Relaxed structures: amorphous Si64Ca36 oxynitride with 58% N

A learned potential made each cell by melting and quenching, and DFT then relaxed it at 0 K.

A cell of the glass, with its volume free (Ca16N32O24Si28), relaxed in r2SCAN+rVV10:
100
Lattice="11.0139 0 0 0 11.0139 0 0 0 11.0139" pbc="T T T"
N 4.748 1.794 0.148
Si 6.39 1.79 0.056
Si 2.471 9.56 0.129
N 7.848 4.999 0.638
Ca 0.474 0.381 0.991
N 10.084 2.494 1.042
O 6.486 8.151 1.09
N 1.167 9.143 1.084
O 2.281 1.777 1.234
O 8.96 10.949 1.188
N 3.619 10.422 1.316
Si 3.763 1.173 1.362
Ca 2.399 5.743 1.393
O 0.275 6.608 1.36
Si 8.923 1.476 1.688
N 7.243 2.155 1.655
Si 7.411 4.034 1.859
N 4.401 6.621 2.137
Si 0.618 8.003 2.21
N 5.74 4.009 2.343
Si 5.649 7.805 2.451
N 4.663 1.144 2.885
Si 5.848 2.355 2.992
Si 4.194 10.394 3.028
Si 5.148 5.447 3.104
Ca 8.311 9.689 3.125
O 9.416 1.42 3.235
Ca 10.786 3.488 3.178
O 8.413 4.133 3.179
N 10.378 8.634 3.254
N 5.364 9.218 3.323
N 1.795 7.471 3.436
N 1.802 4.543 3.546
N 6.405 6.606 3.511
Si 1.297 6.066 4.183
O 3.107 10.24 4.279
O 10.693 6.085 4.505
N 6.486 2.681 4.556
N 4.459 4.782 4.593
Si 7.965 3.659 4.709
Si 10.149 7.673 4.656
Ca 3.709 7.939 4.685
O 8.52 7.52 4.825
Ca 0.735 10.126 4.791
Si 9.692 1.377 4.881
Si 2.803 4.334 4.902
N 0.379 1.533 5.019
Si 7.188 6.647 4.971
N 8.939 10.904 5.217
N 9.165 2.879 5.472
Si 5.702 3.951 5.462
N 7.17 5.001 5.522
O 2.194 5.823 5.643
N 2.75 2.913 5.917
O 6.351 7.537 6.14
N 10.782 8.381 6.06
Si 1.235 2.051 6.386
Si 7.961 10.736 6.542
Ca 3.734 10.879 6.467
N 6.263 10.399 6.587
N 5.324 3.631 7.038
O 3.354 8.744 7.183
Si 6.525 8.849 7.22
Si 3.799 3 7.325
O 8.277 9.139 7.337
O 0.539 3.374 7.358
Ca 1.386 7.263 7.414
N 1.495 0.8 7.497
Ca 5.956 5.831 7.64
Si 9.978 8.592 7.562
O 8.27 0.777 7.742
Ca 9.443 2.656 7.717
O 4.086 1.51 7.942
Ca 6.244 1.533 8.183
O 3.831 6.542 8.311
O 9.885 7.204 8.352
N 2.957 3.885 8.507
N 10.722 9.733 8.524
Si 4.061 8.23 8.601
N 5.774 8.368 8.639
Si 1.226 4.087 8.682
Si 0.613 0.1 8.791
N 1.351 5.718 9.143
O 7.203 5.414 9.221
Si 3.053 5.444 9.274
N 10.554 1.183 9.645
N 9.519 3.921 9.635
Ca 8.889 10.604 9.782
Ca 2.815 1.888 9.879
O 6.994 2.912 10.006
O 0.972 3.294 10.12
Si 7.951 4.314 10.119
N 3.449 8.656 10.098
O 1.805 10.803 10.098
O 6.859 0.416 10.33
Ca 10.319 6.259 10.32
Si 10.438 2.701 10.418
O 3.796 5.359 10.667
Ca 5.481 9.703 10.829
Ca 5.855 6.258 10.981

A cell of the glass, with its volume free (Ca15N32O23Si28), relaxed in r2SCAN+rVV10:
98
Lattice="10.6922 0 0 0 10.6922 0 0 0 10.6922" pbc="T T T"
O 2.483 9.694 0.013
Ca 3.236 6.012 0.109
Si 4.133 9.576 0.092
N 6.015 5.971 0.212
Ca 8.133 3.659 0.375
O 4.338 7.958 0.41
Si 6.02 7.611 0.678
N 1.653 1.402 1.058
O 1.299 7.266 1.142
O 0.147 9.617 1.083
Si 1.653 10.461 1.221
N 4.363 2.305 1.446
Ca 0.457 5.082 1.362
N 4.82 10.23 1.419
Si 5.629 0.988 1.473
O 8.836 5.752 1.588
Si 5.746 5.555 1.897
Ca 9.246 0.79 2.001
Si 2.764 2.179 2.114
O 6.654 4.209 2.064
N 4.078 5.436 2.248
N 6.23 7.202 2.315
Si 0.812 8.391 2.254
N 9.517 3.243 2.591
N 6.808 1.075 2.658
N 2.017 9.621 2.69
N 1.934 3.586 2.844
Si 8.883 4.818 2.926
Ca 4.292 8.278 2.958
Ca 8.209 7.901 3.335
O 3.008 1.26 3.521
Si 3.042 4.906 3.464
N 0.318 1.171 3.6
Si 0.289 2.902 3.563
O 10.308 5.367 3.592
N 10.64 7.934 3.578
Ca 6.235 2.989 3.828
Si 1.691 0.206 3.875
O 8.46 10.093 3.891
Si 6.928 0.007 4.001
O 7.718 5.16 4.062
O 5.826 9.504 4.134
N 2.165 6.131 4.226
Si 0.514 6.532 4.33
O 4.108 4.112 4.642
N 0.211 3.287 5.244
Ca 9.42 1.324 5.421
N 2.044 10.507 5.443
N 7.005 0.901 5.457
O 8.067 7.317 5.511
Si 7.579 5.8 5.591
Ca 2.529 2.336 5.74
Ca 4.323 9.916 5.697
N 0.067 6.176 6.023
N 5.885 5.878 6.13
Si 4.819 4.417 6.16
N 6.096 3.348 6.344
Si 10.257 4.475 6.252
N 8.532 4.604 6.455
O 4.07 7.853 6.456
Ca 2.476 6.345 6.602
Ca 8.343 9.276 6.616
Si 6.192 1.641 6.729
Si 1.157 10.16 6.821
O 10.274 10.606 6.863
N 4.646 1.009 7.033
O 1.034 8.477 7.03
Si 5.348 7.181 7.135
N 3.454 4.187 7.176
Si 0 7.22 7.398
Si 7.409 3.793 7.498
O 6.357 8.415 7.601
O 0.127 3.976 7.736
N 7.462 2.13 7.944
N 2.03 0.119 8.139
O 9.389 7.847 8.121
Si 3.7 0.539 8.377
O 4.894 6.423 8.542
N 0.943 6.491 8.625
O 7.395 10.467 8.682
Si 3.286 3.655 8.799
N 7.234 4.799 8.836
Si 0.568 4.897 9.043
Si 6.29 9.313 9.048
N 4.669 9.951 9.206
N 3.528 1.966 9.34
Si 7.56 1.261 9.418
Si 5.764 5.278 9.418
Ca 0.934 1.856 9.558
Ca 0.851 8.664 9.598
N 1.913 4.136 9.714
N 4.625 4.103 9.79
Ca 8.492 6.599 9.902
O 10.029 4.779 10.11
O 8.924 1.498 10.286
N 6.957 8.496 10.336
Si 4.736 2.527 10.464
N 6.25 1.67 10.551

A cell of the glass, with its volume free (Ca17N34O24Si29), relaxed in r2SCAN+rVV10:
104
Lattice="11.1068 0 0 0 11.1068 0 0 0 11.1068" pbc="T T T"
Ca 3.916 7.585 0.008
N 0.972 6.672 0.142
Si 7.649 1.732 0.316
Ca 3.027 2.127 0.367
Si 2.004 5.443 0.491
N 6.53 0.513 0.731
O 9.132 1.047 0.754
N 1.387 3.889 0.954
O 9.024 7.642 1.042
Ca 10.002 3.213 1.103
N 7.419 3.281 1.118
N 4.673 3.554 1.325
Ca 8.199 10.099 1.534
Ca 7.463 5.964 1.722
N 3.145 6.054 1.732
O 4 0.571 1.798
N 3.279 8.836 1.856
Si 5.601 0.421 2.13
Si 6.096 3.076 2.15
Ca 10.802 6.778 2.12
Ca 1.929 10.636 2.124
Si 4.115 4.778 2.375
O 9.231 4.858 2.495
Si 1.476 3.466 2.555
Si 2.783 7.434 2.705
N 5.855 9.858 2.808
N 1.463 1.718 2.889
N 5.591 5.247 3.132
N 5.997 1.748 3.22
Si 4.238 9.274 3.206
N 2.863 4.103 3.42
O 1.364 7.591 3.472
N 0.114 3.679 3.638
O 8.431 9.896 3.823
Ca 3.7 1.705 3.899
N 4.139 7.586 3.861
Si 9.849 4.673 4.019
Si 6.931 9.373 4.093
Si 5.469 6.575 4.192
Si 0.677 2.181 4.319
N 6.875 7.62 4.311
N 3.424 10.315 4.259
O 10.132 6.207 4.358
Si 2.515 4.237 5.082
O 10.644 1.469 5.213
N 9.099 3.757 5.322
O 1.914 2.669 5.372
O 6.381 10.175 5.427
Ca 11.1 7.632 5.592
Ca 6.526 1.522 5.735
O 3.98 3.967 5.751
N 1.703 5.496 5.834
Si 3.643 10.653 5.878
N 5.481 6.263 5.953
Si 7.049 7.101 5.99
Ca 3.179 7.364 6.019
O 4.389 1.003 6.072
Si 9.939 2.568 6.269
Ca 8.723 10.611 6.333
N 6.5 3.684 6.367
O 2.138 0.016 6.456
Si 7.985 4.371 6.542
O 10.705 9.913 6.483
N 8.19 6.086 6.605
Si 5.193 4.648 6.679
O 7.356 8.481 6.808
N 4.337 9.406 6.918
O 1.627 8.59 7.042
N 0.051 3.436 7.13
Si 0.727 5.082 7.135
Si 6.09 9.537 7.145
Si 1.053 10.092 7.104
N 8.945 1.715 7.313
Ca 3.161 2.318 7.428
N 10.754 6.253 7.736
O 6.74 10.902 7.731
Si 9.101 5.991 8.105
N 8.557 4.308 8.235
N 4.559 4.473 8.255
N 3.263 7.008 8.526
Si 4 8.554 8.474
N 1.71 4.483 8.572
N 5.725 8.514 8.743
O 1.053 10.701 8.66
Si 8.757 2.65 8.772
Si 0.363 3.439 8.795
Si 3.258 5.357 8.886
N 8.459 7.05 9.342
Ca 0.926 7.789 9.28
O 3.331 1.104 9.366
Si 6.823 7.691 9.735
N 3.28 9.481 9.695
Si 2.394 10.884 9.715
Ca 5.765 11.096 9.695
N 7.519 2.067 9.765
N 10.344 2.716 9.752
Ca 10.502 0.294 10.152
Ca 6.036 4.189 10.166
O 10.249 9.138 10.243
O 3.303 5.143 10.519
Si 9.063 8.128 10.586
O 7.567 8.966 10.59
O 6.139 6.611 10.767
O 1.563 0.218 11.062

A cell of the glass, with its volume free (Ca15N32O23Si28), relaxed in r2SCAN+rVV10:
98
Lattice="10.685 0 0 0 10.685 0 0 0 10.685" pbc="T T T"
N 0.665 0.06 0.008
O 0.589 2.799 0.115
Si 1.679 4.035 0.081
O 0.751 5.377 0.315
Ca 9.022 9.203 0.259
Si 1.076 7.006 0.363
N 5.998 7.465 0.535
N 8.927 0.974 0.598
Ca 8.805 5.157 0.804
Si 7.307 0.997 0.948
Si 10.627 1.355 0.88
Si 5.315 8.945 0.954
N 6.4 4.199 1.08
N 2.944 4.057 1.206
N 4.191 1.356 1.501
N 6.411 10.221 1.508
Ca 2.391 9.843 1.561
O 1.128 7.341 2.005
Si 3.618 2.89 2.247
O 4.327 8.647 2.232
Si 5.505 0.691 2.525
N 6.845 1.803 2.456
Ca 3.314 6.517 2.455
N 0.15 1.486 2.563
Si 6.391 3.516 2.645
N 9.793 5.631 2.933
N 4.797 3.526 3.34
O 2.552 2.27 3.375
Si 0.337 6.712 3.394
Ca 8.778 0.713 3.507
Si 1.337 1.112 3.735
N 1.812 10.174 3.702
N 7.403 4.196 3.844
O 5.139 0.195 3.99
Si 8.651 5.278 4.122
N 1.683 6.049 4.244
N 10.473 8.065 4.246
Ca 5.741 8.686 4.17
Ca 0.858 3.83 4.291
O 8.003 9.401 4.339
O 4.123 6.879 4.453
O 7.833 6.574 4.782
Si 0.998 9.218 4.789
Ca 5.349 5.076 5.118
Ca 4.077 1.712 5.187
Si 9.235 8.833 5.202
Si 2.73 6.812 5.344
N 1.136 1.664 5.354
O 9.637 4.766 5.402
O 9.19 1.591 5.464
N 10.442 9.961 5.748
Ca 7.62 2.922 5.903
N 2.077 8.342 5.893
Si 10.495 0.945 6.186
N 5.892 7.476 6.317
Si 7.454 6.916 6.358
O 3.41 0.071 6.571
N 8.693 8.071 6.732
N 1.183 4.306 6.802
N 5.788 2.136 6.918
Si 10.249 4.494 6.924
N 3.378 6.111 6.893
O 7.439 5.427 7.14
Si 2.784 9.382 7.085
O 3.657 3.541 7.209
O 7.831 0.014 7.366
O 9.122 3.48 7.483
Si 4.726 7.155 7.47
Ca 2.115 1.836 7.609
Si 2.567 4.729 7.599
Ca 5.6 10.589 7.809
N 0.056 1.054 7.91
Si 8.297 9.295 7.946
Ca 0.183 7.634 8.023
N 3.989 8.573 8.016
Si 4.835 2.726 8.129
O 9.849 5.632 8.083
Si 8.327 4.96 8.523
N 1.813 9.547 8.543
Ca 8.625 1.672 8.779
O 5.441 6.562 8.816
O 9.759 9.499 8.775
Si 0.443 10.519 9.026
N 3.935 1.617 9.09
N 7.208 8.835 9.123
O 5.421 3.855 9.218
O 2.415 4.5 9.265
Si 3.149 8.836 9.528
O 7.905 6.263 9.578
N 8.089 3.752 9.675
Si 6.674 7.363 9.689
N 6.332 1.585 10.338
Si 6.595 3.36 10.316
O 10.438 7.599 10.393
Si 4.59 0.986 10.486
N 2.599 7.532 10.492
N 4.268 9.87 10.47
Ca 4.519 5.434 10.563

A cell of the glass, with its volume free (Ca16N32O24Si28), relaxed in r2SCAN+rVV10:
100
Lattice="10.9573 0 0 0 10.9573 0 0 0 10.9573" pbc="T T T"
O 10.503 3.442 0.042
N 4.49 6.504 0.006
Si 2.256 8.738 0.067
O 1.847 10.443 0.179
Si 0.971 0.98 0.341
N 6.372 0.683 0.73
Ca 4.116 0.644 0.765
O 4.013 3.059 1.222
O 8.897 8.931 1.232
Ca 1.756 4.019 1.347
O 8.762 1.946 1.376
Ca 6.693 9.399 1.438
Si 4.051 6.897 1.592
Ca 8.773 4.215 1.74
N 2.576 8.138 1.651
Si 7.176 1.547 1.876
Ca 9.753 10.841 1.87
N 1.029 1.234 2.006
O 2.923 5.845 2.358
N 6.581 3.044 2.47
Si 4.896 2.886 2.567
N 5.312 7.146 2.697
N 10.893 3.722 2.815
O 0.447 6.384 2.945
Si 1.957 7.092 2.939
O 7.729 0.384 3.048
Ca 9.533 7.843 2.968
N 4.762 9.847 3.095
Ca 2.033 10.152 3.168
Si 0.541 2.228 3.337
N 4.205 1.55 3.494
O 4.236 3.968 3.684
N 8.947 5.495 3.686
O 10.673 9.787 3.717
Si 10.651 5.049 3.777
Si 5.381 8.41 3.807
Ca 6.237 5.115 3.933
N 7.149 8.834 4.038
O 10.329 1.365 4.188
Si 4.602 0.081 4.282
N 1.755 2.56 4.449
N 2.109 7.933 4.368
Si 3.374 2.756 4.478
Si 7.421 10.549 4.451
Si 10.304 10.845 4.935
N 6.076 0.278 5.217
N 3.291 10.494 5.301
Si 9.007 5.862 5.382
O 9.304 7.594 5.366
Si 7.683 8.005 5.439
N 10.755 5.195 5.477
O 7.278 6.413 5.458
N 4.815 8.119 5.486
Si 3.144 8.646 5.459
N 8.74 10.481 5.539
O 6.204 4.117 5.925
O 3.812 2.894 6.043
O 0.367 10.807 6.163
Ca 0.27 8.275 6.441
Ca 1.113 1.995 6.556
Si 6.016 0.392 6.912
Si 5.166 3.355 6.854
N 7.169 8.691 6.877
O 8.947 5.398 7.032
Si 5.44 8.584 7.129
N 2.541 8.799 7.063
Si 3.221 10.385 7.1
Si 10.656 5.171 7.205
Si 8.421 9.904 7.234
O 5.704 1.903 7.394
N 4.914 10.213 7.53
Ca 6.677 5.698 7.596
O 7.434 0.198 7.757
N 0.542 6.424 7.91
N 2.4 0.562 8.007
N 9.623 9.282 8.128
O 5.032 4.269 8.188
O 2.481 3.227 8.27
N 10.775 3.782 8.338
Ca 2.825 6.861 8.346
N 5.092 7.433 8.322
Ca 0.513 10.209 8.876
Si 2.906 1.758 9.028
Si 1.27 3.655 9.353
Ca 6.597 1.543 9.554
O 4.344 1.766 9.725
Si 9.647 4.237 9.691
Si 0.469 6.393 9.675
N 8.376 3.081 9.87
Si 5.064 7.821 10.003
N 1.656 5.115 10.123
N 9.761 5.886 10.089
N 1.084 7.964 10.103
Ca 8.801 8.178 10.071
Ca 4.194 4.283 10.235
N 1.748 2.17 10.287
O 3.774 8.956 10.323
O 6.5 8.425 10.425
N 10.378 0.702 10.61
Si 9.464 2.104 10.808

A cell of the glass, with its volume free (Ca17N34O24Si29), relaxed in r2SCAN+rVV10:
104
Lattice="10.9943 0 0 0 10.9943 0 0 0 10.9943" pbc="T T T"
O 6.074 1.132 0.124
N 7.337 7.474 0.051
Si 0.801 0.715 0.184
N 9.256 9.607 0.184
N 10.317 1.604 0.506
Si 3.146 2.584 0.664
Ca 6.708 3.479 0.702
N 9.799 4.48 0.83
Si 6.217 6.519 0.865
Ca 2.718 9.391 1.045
Si 8.41 8.377 1.064
O 2.621 3.948 1.319
Ca 3.205 6.061 1.394
N 5.117 10.105 1.5
Si 5.264 0.738 1.621
O 1.489 7.63 1.728
O 1.294 0.276 1.784
N 3.711 1.478 1.85
N 9.55 7.214 1.812
O 6.921 5.414 1.888
N 5.277 7.429 1.99
Ca 0.646 3.326 2.067
Si 9.616 5.502 2.124
Ca 9.868 10.685 2.248
N 7.619 9.143 2.439
O 6.374 1.561 2.548
Si 5.888 9.031 2.514
Si 0.136 7.523 2.602
Si 2.468 0.747 2.935
O 0.085 5.803 3.038
N 8.632 4.72 3.35
Si 7.009 5.16 3.513
N 3.982 5.821 3.832
Si 5.158 7.029 3.752
N 10.853 8.731 3.801
N 3.089 10.5 3.767
N 1.692 1.874 3.916
O 10.482 3.068 3.965
N 5.96 3.815 3.955
Si 6.39 2.136 4.121
N 5.163 8.72 4.147
Si 9.007 3.558 4.477
N 6.666 6.495 4.46
Ca 8.41 8.304 4.461
N 8.06 2.11 4.584
Si 4.445 4.417 4.555
Si 3.735 9.428 4.876
Si 0.492 2.235 4.991
O 5.511 1.296 5.125
N 2.49 8.25 5.201
Si 0.849 8.981 5.243
Ca 0.088 5.547 5.415
Ca 3.197 1.173 5.691
N 3.77 3.567 5.765
O 9.172 4.318 5.852
Si 8.63 1.337 6.001
N 10.318 1.406 6.01
O 1.044 3.415 6.041
N 1.01 10.371 6.168
O 8.109 10.769 6.198
O 4.092 10.162 6.331
N 0.348 7.712 6.393
Si 2.067 7.325 6.575
N 2.098 5.693 6.717
Si 2.498 4.086 6.756
Ca 6.796 6.547 6.953
N 8.632 8.168 7.032
Si 0.122 0.303 7.223
Ca 5.823 0.336 7.154
O 8.176 2.159 7.368
Ca 10.157 3.442 7.608
Si 10.143 7.479 7.628
Si 8.499 9.774 7.576
O 10.088 5.821 7.77
O 2.592 7.966 8.014
N 1.159 1.267 8.099
O 7.226 4.747 8.188
N 9.903 10.48 8.323
N 2.632 3.592 8.363
O 5.046 6.959 8.353
Si 7.41 3.168 8.528
Ca 2.554 10.253 8.504
N 5.943 2.414 8.617
O 7.24 10.149 8.559
Ca 4.67 4.655 9.006
Si 1.525 2.556 9.122
Ca 1.134 5.677 9.101
Si 3.705 7.433 9.134
O 4.446 0.31 9.21
N 10.508 7.828 9.265
N 0.202 3.569 9.632
Si 5.133 1.625 9.788
Ca 8.856 5.965 9.848
N 8.408 3.056 9.916
Si 10.464 9.402 9.894
O 3.067 6.224 10
Ca 8.482 0.617 10.063
O 3.831 8.728 10.093
Ca 5.905 9.408 10.251
N 0.888 10.202 10.407
N 2.022 1.812 10.657
O 4.42 2.871 10.659
Si 9.954 3.16 10.714
O 5.463 5.386 10.991
